Relaxed structures: F-43m CdTe(110) on P6322 BaAl2O4(0001)

4 cells of CdTe(110) on 5 of BaAl2O4(0001), with [1-10] along [1-100]; the film is strained by −0.7% and −2.7% in the plane and +1.7% along its normal. The learned potential PET-MAD placed the film on the substrate, for up to three pairs of terminations. DFT then relaxed up to 6 Å on each side of the interface, with the rest of the substrate held and the rest of the film rigid, and the same atoms of each slab alone.

The interface (50 Al, 25 Ba, 40 Cd, 100 O and 40 Te atoms), relaxed in r2SCAN+rVV10:
255
Lattice="0 8.9779 0 -12.9585 -4.489 0 0 0 57.6" pbc="T T F"
O -10.359 -2.994 6.847
O -12.951 1.495 6.847
O -7.767 1.495 6.847
O -2.584 1.495 6.847
O -5.176 5.984 6.847
Ba -10.371 -0.001 7.106
Ba -5.188 -0.001 7.106
Ba -0.005 -0.001 7.106
Ba -7.78 4.488 7.106
Ba -2.596 4.488 7.106
Al -10.367 -2.992 8.577
Al -7.775 1.497 8.577
Al -2.592 1.497 8.577
Al -5.183 5.986 8.577
Al 0 5.986 8.577
O -12.044 -2.912 9.153
O -9.462 -1.579 9.159
O -12.192 0.008 9.162
O -7.008 0.008 9.162
O -1.825 0.008 9.162
O -9.453 1.577 9.153
O -4.269 1.577 9.153
O -12.054 2.909 9.159
O -6.871 2.909 9.159
O -1.687 2.909 9.159
O -9.6 4.497 9.162
O -4.417 4.497 9.162
O -6.861 6.066 9.153
O -1.678 6.066 9.153
O -4.279 7.398 9.159
Al -7.776 -1.496 9.636
Al -10.368 2.993 9.636
Al -5.184 2.993 9.636
Al -0.001 2.993 9.636
Al -2.593 7.482 9.636
O -7.775 -1.5 11.377
Ba -10.368 0.001 11.376
Ba -5.184 0.001 11.376
Ba -0.001 0.001 11.376
O -10.366 2.989 11.377
O -5.183 2.989 11.377
O 0 2.989 11.377
Ba -7.776 4.49 11.376
Ba -2.592 4.49 11.376
O -2.591 7.478 11.377
Al -7.775 -1.496 13.118
Al -10.367 2.993 13.118
Al -5.183 2.993 13.118
Al 0 2.993 13.118
Al -2.592 7.482 13.118
O -8.686 -2.91 13.595
O -11.278 -1.579 13.595
O -6.095 -1.579 13.595
O -8.544 0 13.595
O -3.361 0 13.595
O -11.278 1.579 13.595
O -6.095 1.579 13.595
O -0.911 1.579 13.595
O -8.686 2.91 13.595
O -3.503 2.91 13.595
O -11.136 4.489 13.595
O -5.952 4.489 13.595
O -0.769 4.489 13.595
O -3.503 6.068 13.595
O -0.911 7.399 13.595
Al -10.367 -2.993 14.072
Al -7.775 1.496 14.072
Al -2.592 1.496 14.072
Al -5.183 5.985 14.072
Al 0 5.985 14.072
O -10.367 -2.993 15.812
Ba -10.367 0 15.812
Ba -5.183 0 15.812
Ba 0 0 15.812
O -7.775 1.496 15.812
O -2.592 1.496 15.812
Ba -7.775 4.489 15.812
Ba -2.592 4.489 15.812
O -5.183 5.985 15.812
O 0 5.985 15.812
Al -10.367 -2.993 17.551
Al -7.775 1.496 17.551
Al -2.592 1.496 17.551
Al -5.183 5.985 17.551
Al 0 5.985 17.551
O -12.047 -2.91 18.028
O -9.455 -1.579 18.028
O -12.19 0 18.028
O -7.006 0 18.028
O -1.823 0 18.028
O -9.455 1.579 18.028
O -4.272 1.579 18.028
O -12.047 2.91 18.028
O -6.864 2.91 18.028
O -1.68 2.91 18.028
O -9.598 4.489 18.028
O -4.415 4.489 18.028
O -6.864 6.068 18.028
O -1.68 6.068 18.028
O -4.272 7.399 18.028
Al -7.775 -1.496 18.506
Al -10.367 2.993 18.506
Al -5.183 2.993 18.506
Al 0 2.993 18.506
Al -2.592 7.482 18.506
O -7.775 -1.496 20.245
Ba -10.367 0 20.245
Ba -5.183 0 20.245
Ba 0 0 20.245
O -10.367 2.993 20.245
O -5.183 2.993 20.245
O 0 2.993 20.245
Ba -7.775 4.489 20.245
Ba -2.592 4.489 20.245
O -2.592 7.482 20.245
Al -7.775 -1.496 21.984
Al -10.367 2.993 21.984
Al -5.183 2.993 21.984
Al 0 2.993 21.984
Al -2.592 7.482 21.984
O -8.686 -2.91 22.462
O -11.278 -1.579 22.462
O -6.095 -1.579 22.462
O -8.544 0 22.462
O -3.361 0 22.462
O -11.278 1.579 22.462
O -6.095 1.579 22.462
O -0.911 1.579 22.462
O -8.686 2.91 22.462
O -3.503 2.91 22.462
O -11.136 4.489 22.462
O -5.952 4.489 22.462
O -0.769 4.489 22.462
O -3.503 6.068 22.462
O -0.911 7.399 22.462
Al -12.938 1.488 22.949
Al -7.779 1.491 22.92
Al -10.384 -2.989 22.972
Al -2.621 1.499 22.956
Al -5.154 5.982 22.989
Ba -10.297 0.05 24.633
Ba -5.235 0.052 24.596
O -7.815 1.218 24.62
Ba -2.522 4.535 24.563
O -10.527 -2.975 24.735
Ba -0.042 0.089 24.704
O -12.783 1.311 24.677
O -2.931 1.495 24.681
Ba -7.744 4.649 24.674
O -4.886 5.967 24.753
O -6.496 2.909 26.172
Al -7.656 1.593 26.302
O -1.417 2.907 26.335
Al -12.951 1.565 26.389
Al -2.589 1.611 26.395
Al -10.325 -2.832 26.489
Al -5.117 6.157 26.503
O -1.721 6.262 26.49
O -6.832 6.403 26.461
O -9.378 -1.403 26.721
O -9.326 1.793 26.732
O -11.959 2.988 26.724
O -1.825 0.116 26.781
O -6.885 0.169 26.96
Al -10.291 3.13 27.008
O -9.571 4.652 26.963
O -4.208 -1.434 27.19
Al -7.745 -1.341 27.229
O -11.9 -2.725 27.267
O -12.301 0.203 27.292
O -4.1 1.833 27.296
Al -5.261 3.132 27.337
Al -2.452 7.585 27.288
Al -0.065 3.106 27.36
O -4.679 4.75 27.464
Cd -5.211 0.235 28.606
Cd -12.243 -3.732 29.35
Te -6.954 2.609 29.482
Cd -12.286 0.693 29.622
Te -0.926 7.478 29.588
Cd -5.6 5.033 29.676
Te -7.076 -1.63 29.777
Te -0.956 2.936 29.841
Te -4.196 0.566 31.602
Te -10.465 5.073 31.631
Te -10.409 0.734 31.716
Cd -8.627 2.941 31.755
Cd -8.896 -1.609 31.922
Te -3.87 5.151 31.865
Cd -2.377 7.525 31.978
Cd -2.604 2.704 32.149
Cd -11.949 -3.865 34.136
Te -7.15 -1.621 34.136
Cd -11.949 0.624 34.136
Cd -5.47 0.624 34.136
Te -7.15 2.868 34.136
Te -0.671 2.868 34.136
Cd -5.47 5.113 34.136
Te -0.671 7.357 34.136
Cd -8.709 -1.621 36.482
Te -10.39 0.623 36.481
Te -3.91 0.623 36.481
Cd -8.709 2.868 36.482
Cd -2.23 2.868 36.482
Te -10.39 5.112 36.481
Te -3.91 5.112 36.481
Cd -2.23 7.357 36.482
Cd -11.949 -3.865 38.828
Te -7.15 -1.621 38.827
Cd -11.949 0.624 38.828
Cd -5.47 0.624 38.828
Te -7.15 2.868 38.827
Te -0.671 2.868 38.827
Cd -5.47 5.113 38.828
Te -0.671 7.357 38.827
Cd -8.709 -1.621 41.174
Te -10.39 0.623 41.173
Te -3.91 0.623 41.173
Cd -8.709 2.868 41.174
Cd -2.23 2.868 41.174
Te -10.39 5.112 41.173
Te -3.91 5.112 41.173
Cd -2.23 7.357 41.174
Cd -11.949 -3.865 43.52
Te -7.15 -1.621 43.519
Cd -11.949 0.624 43.52
Cd -5.47 0.624 43.52
Te -7.15 2.868 43.519
Te -0.671 2.868 43.519
Cd -5.47 5.113 43.52
Te -0.671 7.357 43.519
Cd -8.709 -1.621 45.866
Te -10.39 0.623 45.865
Te -3.91 0.623 45.865
Cd -8.709 2.868 45.866
Cd -2.23 2.868 45.866
Te -10.39 5.112 45.865
Te -3.91 5.112 45.865
Cd -2.23 7.357 45.866
Te -7.08 -1.607 48.148
Te -7.08 2.882 48.148
Te -0.601 2.882 48.148
Te -0.601 7.371 48.148
Cd -11.858 -3.85 48.308
Cd -11.858 0.639 48.308
Cd -5.379 0.639 48.308
Cd -5.379 5.128 48.308
Cd -9.181 -1.606 49.933
Cd -9.181 2.883 49.933
Cd -2.701 2.883 49.933
Cd -2.701 7.372 49.933
Te -10.543 0.638 50.778
Te -4.064 0.638 50.778
Te -10.543 5.127 50.778
Te -4.064 5.127 50.778

The strained slab of F-43m CdTe(110) alone (40 Cd and 40 Te atoms), relaxed in r2SCAN+rVV10:
80
Lattice="0 8.9779 0 -12.9585 -4.489 0 0 0 34.56" pbc="T T F"
Te -7.309 -1.616 6.504
Te -7.308 2.873 6.504
Te -0.83 2.873 6.506
Te -0.83 7.361 6.507
Cd -12.423 -3.859 7.344
Cd -12.423 0.63 7.343
Cd -5.943 0.63 7.342
Cd -5.943 5.119 7.342
Cd -8.622 -1.62 8.974
Cd -8.622 2.868 8.974
Cd -2.144 2.868 8.975
Cd -2.144 7.358 8.975
Te -10.326 0.623 9.134
Te -3.846 0.624 9.132
Te -10.325 5.112 9.134
Te -3.845 5.111 9.133
Cd -11.953 -3.878 11.415
Te -7.154 -1.633 11.414
Cd -11.953 0.611 11.415
Cd -5.474 0.611 11.415
Te -7.154 2.856 11.414
Te -0.675 2.856 11.414
Cd -5.474 5.1 11.415
Te -0.675 7.344 11.414
Cd -8.714 -1.633 13.761
Te -10.394 0.611 13.76
Te -3.915 0.611 13.76
Cd -8.714 2.856 13.761
Cd -2.234 2.856 13.761
Te -10.394 5.1 13.76
Te -3.915 5.1 13.76
Cd -2.234 7.345 13.761
Cd -11.953 -3.878 16.107
Te -7.154 -1.633 16.106
Cd -11.953 0.611 16.107
Cd -5.474 0.611 16.107
Te -7.154 2.856 16.106
Te -0.675 2.856 16.106
Cd -5.474 5.1 16.107
Te -0.675 7.344 16.106
Cd -8.714 -1.633 18.453
Te -10.394 0.611 18.452
Te -3.915 0.611 18.452
Cd -8.714 2.856 18.453
Cd -2.234 2.856 18.453
Te -10.394 5.1 18.452
Te -3.915 5.1 18.452
Cd -2.234 7.345 18.453
Cd -11.953 -3.878 20.799
Te -7.154 -1.633 20.798
Cd -11.953 0.611 20.799
Cd -5.474 0.611 20.799
Te -7.154 2.856 20.798
Te -0.675 2.856 20.798
Cd -5.474 5.1 20.799
Te -0.675 7.344 20.798
Cd -8.714 -1.633 23.145
Te -10.394 0.611 23.144
Te -3.915 0.611 23.144
Cd -8.714 2.856 23.145
Cd -2.234 2.856 23.145
Te -10.394 5.1 23.144
Te -3.915 5.1 23.144
Cd -2.234 7.345 23.145
Te -7.084 -1.619 25.427
Te -7.084 2.87 25.427
Te -0.605 2.87 25.427
Te -0.605 7.359 25.427
Cd -11.862 -3.862 25.586
Cd -11.862 0.627 25.586
Cd -5.383 0.627 25.586
Cd -5.383 5.116 25.586
Cd -9.185 -1.618 27.212
Cd -9.185 2.871 27.212
Cd -2.705 2.871 27.212
Cd -2.705 7.36 27.212
Te -10.547 0.626 28.056
Te -4.068 0.626 28.056
Te -10.547 5.115 28.056
Te -4.068 5.115 28.056

The interface (50 Al, 25 Ba, 40 Cd, 100 O and 40 Te atoms), relaxed in r2SCAN+rVV10:
255
Lattice="0 8.9779 0 -12.9585 -4.489 0 0 0 57.6" pbc="T T F"
Al -10.374 -2.994 6.806
Al -7.782 1.495 6.806
Al -2.599 1.495 6.806
Al -5.19 5.984 6.806
Al -0.007 5.984 6.806
O -12.04 -2.897 7.016
O -9.459 -1.601 7.036
O -12.217 0.004 7.024
O -7.034 0.004 7.024
O -1.85 0.004 7.024
O -9.448 1.592 7.016
O -4.264 1.592 7.016
O -12.05 2.888 7.036
O -6.867 2.888 7.036
O -1.684 2.888 7.036
O -9.625 4.493 7.024
O -4.442 4.493 7.024
O -6.856 6.081 7.016
O -1.673 6.081 7.016
O -4.275 7.376 7.036
Al -7.78 -1.498 7.456
Al -10.372 2.991 7.456
Al -5.188 2.991 7.456
Al -0.005 2.991 7.456
Al -2.597 7.48 7.456
O -12.954 -1.499 9.206
O -7.771 -1.499 9.206
Ba -10.371 -0.001 9.19
Ba -5.188 -0.001 9.19
Ba -0.004 -0.001 9.19
O -10.363 2.99 9.206
O -5.179 2.99 9.206
Ba -7.78 4.488 9.19
Ba -2.596 4.488 9.19
O -2.587 7.479 9.206
Al -7.775 -1.496 10.944
Al -10.367 2.993 10.944
Al -5.183 2.993 10.944
Al 0 2.993 10.944
Al -2.592 7.482 10.944
O -8.686 -2.91 11.422
O -11.278 -1.579 11.422
O -6.095 -1.579 11.422
O -8.544 0 11.422
O -3.361 0 11.422
O -11.278 1.579 11.422
O -6.095 1.579 11.422
O -0.911 1.579 11.422
O -8.686 2.91 11.422
O -3.503 2.91 11.422
O -11.136 4.489 11.422
O -5.952 4.489 11.422
O -0.769 4.489 11.422
O -3.503 6.068 11.422
O -0.911 7.399 11.422
Al -10.367 -2.993 11.899
Al -7.775 1.496 11.899
Al -2.592 1.496 11.899
Al -5.183 5.985 11.899
Al 0 5.985 11.899
O -10.367 -2.993 13.638
Ba -10.367 0 13.638
Ba -5.183 0 13.638
Ba 0 0 13.638
O -7.775 1.496 13.638
O -2.592 1.496 13.638
Ba -7.775 4.489 13.638
Ba -2.592 4.489 13.638
O -5.183 5.985 13.638
O 0 5.985 13.638
Al -10.367 -2.993 15.378
Al -7.775 1.496 15.378
Al -2.592 1.496 15.378
Al -5.183 5.985 15.378
Al 0 5.985 15.378
O -12.047 -2.91 15.855
O -9.455 -1.579 15.855
O -12.19 0 15.855
O -7.006 0 15.855
O -1.823 0 15.855
O -9.455 1.579 15.855
O -4.272 1.579 15.855
O -12.047 2.91 15.855
O -6.864 2.91 15.855
O -1.68 2.91 15.855
O -9.598 4.489 15.855
O -4.415 4.489 15.855
O -6.864 6.068 15.855
O -1.68 6.068 15.855
O -4.272 7.399 15.855
Al -7.775 -1.496 16.332
Al -10.367 2.993 16.332
Al -5.183 2.993 16.332
Al 0 2.993 16.332
Al -2.592 7.482 16.332
O -7.775 -1.496 18.072
Ba -10.367 0 18.072
Ba -5.183 0 18.072
Ba 0 0 18.072
O -10.367 2.993 18.072
O -5.183 2.993 18.072
O 0 2.993 18.072
Ba -7.775 4.489 18.072
Ba -2.592 4.489 18.072
O -2.592 7.482 18.072
Al -7.775 -1.496 19.811
Al -10.367 2.993 19.811
Al -5.183 2.993 19.811
Al 0 2.993 19.811
Al -2.592 7.482 19.811
O -8.686 -2.91 20.288
O -11.278 -1.579 20.288
O -6.095 -1.579 20.288
O -8.544 0 20.288
O -3.361 0 20.288
O -11.278 1.579 20.288
O -6.095 1.579 20.288
O -0.911 1.579 20.288
O -8.686 2.91 20.288
O -3.503 2.91 20.288
O -11.136 4.489 20.288
O -5.952 4.489 20.288
O -0.769 4.489 20.288
O -3.503 6.068 20.288
O -0.911 7.399 20.288
Al -10.367 -2.993 20.766
Al -7.775 1.496 20.766
Al -2.592 1.496 20.766
Al -5.183 5.985 20.766
Al 0 5.985 20.766
Ba -7.814 4.462 22.433
O -10.309 -3.12 22.485
Ba -5.197 0.042 22.52
O -12.911 1.516 22.517
O -7.778 1.628 22.535
O -2.563 1.677 22.532
Ba -12.957 4.459 22.458
Ba -2.631 4.482 22.465
O -5.157 5.795 22.471
Ba -10.405 0.007 22.556
Al -10.439 -3.064 24.213
Al -5.259 5.886 24.184
Al -7.78 1.502 24.297
Al -2.59 1.5 24.288
Al -0.045 5.934 24.267
O -12.161 -2.968 24.498
O -1.915 -0.111 24.496
O -6.966 5.989 24.541
O -4.386 7.358 24.531
O -9.542 -1.611 24.618
O -7.058 -0.08 24.553
O -1.762 6.012 24.637
O -12.261 -0.056 24.734
O -4.284 1.538 24.764
O -9.456 1.563 24.839
O -9.733 4.437 24.833
O -4.482 4.461 24.827
O -12.092 2.807 24.889
O -6.831 2.786 25.023
Al -7.841 -1.561 25.085
Al -2.722 7.424 25.09
O -1.651 2.719 25.15
Al -12.851 -1.582 25.342
Al -10.421 2.923 25.431
Al -5.122 2.935 25.451
Ba -0.301 -0.046 26.615
Ba -5.24 -0.261 26.707
O -7.842 -1.607 26.808
Ba -7.921 4.623 26.757
O -2.854 7.463 26.814
Ba -10.079 -0.178 26.905
Ba -2.709 4.724 26.88
O -12.249 -1.813 26.972
O -10.309 2.977 27.196
O -4.799 3.007 27.178
Cd -12.522 -1.624 29.141
Cd -10.969 2.981 29.253
Cd -5.215 3.019 29.329
Te -0.168 5.521 29.288
Te -7.064 0.933 29.459
Te -6.566 5.451 29.712
Te -0.127 0.375 29.915
Cd -5.511 -1.115 30.422
Te -10.128 -1.42 31.622
Te -3.464 3.192 31.637
Cd -1.55 5.294 31.732
Te -9.822 3.072 31.816
Cd -8.329 5.45 31.925
Te -3.274 7.583 31.938
Cd -8.377 0.695 31.997
Cd -1.851 1.003 32.015
Cd -11.411 -1.388 34.167
Cd -4.931 -1.388 34.167
Te -6.612 0.856 34.166
Te -0.132 0.856 34.166
Cd -11.411 3.101 34.167
Cd -4.931 3.101 34.167
Te -6.612 5.345 34.166
Te -0.132 5.345 34.166
Te -9.851 -1.388 36.512
Cd -8.171 0.857 36.513
Cd -1.692 0.857 36.513
Te -9.851 3.101 36.512
Te -3.372 3.101 36.512
Cd -8.171 5.345 36.513
Cd -1.692 5.346 36.513
Te -3.372 7.59 36.512
Cd -11.411 -1.388 38.859
Cd -4.931 -1.388 38.859
Te -6.612 0.856 38.858
Te -0.132 0.856 38.858
Cd -11.411 3.101 38.859
Cd -4.931 3.101 38.859
Te -6.612 5.345 38.858
Te -0.132 5.345 38.858
Te -9.851 -1.388 41.204
Cd -8.171 0.857 41.205
Cd -1.692 0.857 41.205
Te -9.851 3.101 41.204
Te -3.372 3.101 41.204
Cd -8.171 5.345 41.205
Cd -1.692 5.346 41.205
Te -3.372 7.59 41.204
Cd -11.411 -1.388 43.551
Cd -4.931 -1.388 43.551
Te -6.612 0.856 43.55
Te -0.132 0.856 43.55
Cd -11.411 3.101 43.551
Cd -4.931 3.101 43.551
Te -6.612 5.345 43.55
Te -0.132 5.345 43.55
Te -9.851 -1.388 45.896
Cd -8.171 0.857 45.897
Cd -1.692 0.857 45.897
Te -9.851 3.101 45.896
Te -3.372 3.101 45.896
Cd -8.171 5.345 45.897
Cd -1.692 5.346 45.897
Te -3.372 7.59 45.896
Te -6.541 0.871 48.179
Te -0.062 0.871 48.179
Te -6.541 5.36 48.179
Te -0.062 5.36 48.179
Cd -11.32 -1.373 48.339
Cd -4.84 -1.372 48.339
Cd -11.32 3.116 48.339
Cd -4.84 3.116 48.339
Cd -8.642 0.872 49.964
Cd -2.163 0.872 49.964
Cd -8.642 5.361 49.964
Cd -2.163 5.361 49.964
Te -10.004 -1.374 50.808
Te -10.004 3.115 50.808
Te -3.525 3.115 50.808
Te -3.525 7.604 50.808
